Relaxed crystal structures

ZrNbC (Pnma), relaxed in PBEsol:
{"group": "Pnma", "cell": {"a": 10.584, "b": 3.242, "c": 5.31}, "sites": [["Zr", "4c", 0.0149, 0.25, 0.2531], ["Nb", "4c", 0.2345, 0.25, 0.6276], ["C", "4c", 0.367, 0.25, -0.0586]]}

ZrOsBe (Pnma), relaxed in PBEsol:
{"group": "Pnma", "cell": {"a": 6.603, "b": 3.318, "c": 7.818}, "sites": [["Zr", "4c", -0.0376, 0.25, 0.1741], ["Be", "4c", 0.2259, 0.25, 0.6293], ["Os", "4c", 0.3554, 0.25, 0.9325]]}

ZrIrBe (Pnma), relaxed in r2SCAN:
{"group": "Pnma", "cell": {"a": 6.288, "b": 3.889, "c": 7.272}, "sites": [["Zr", "4c", -0.0142, 0.25, 0.1888], ["Be", "4c", 0.1999, 0.25, 0.6098], ["Ir", "4c", 0.3251, 0.25, 0.9351]]}

ZrIrBe (Pnma), relaxed in PBEsol:
{"group": "Pnma", "cell": {"a": 6.24, "b": 3.852, "c": 7.234}, "sites": [["Zr", "4c", -0.0146, 0.25, 0.1874], ["Be", "4c", 0.2028, 0.25, 0.6122], ["Ir", "4c", 0.3281, 0.25, 0.9345]]}

ZrIrPt (Pnma), relaxed in PBEsol:
{"group": "Pnma", "cell": {"a": 5.552, "b": 4.1, "c": 8.607}, "sites": [["Zr", "4c", 0.3459, 0.25, 0.1005], ["Ir", "4c", 0.8596, 0.25, 0.0764], ["Pt", "4c", 0.8915, 0.25, 0.7437]]}

ZrReBe (Pnma), relaxed in PBEsol:
{"group": "Pnma", "cell": {"a": 6.555, "b": 3.365, "c": 7.946}, "sites": [["Zr", "4c", -0.0407, 0.25, 0.1695], ["Be", "4c", 0.2346, 0.25, 0.637], ["Re", "4c", 0.3655, 0.25, 0.9412]]}

ZrReBe (Pnma), relaxed in r2SCAN:
{"group": "Pnma", "cell": {"a": 6.607, "b": 3.393, "c": 8.003}, "sites": [["Zr", "4c", -0.0409, 0.25, 0.1697], ["Be", "4c", 0.2345, 0.25, 0.6367], ["Re", "4c", 0.3665, 0.25, 0.9423]]}
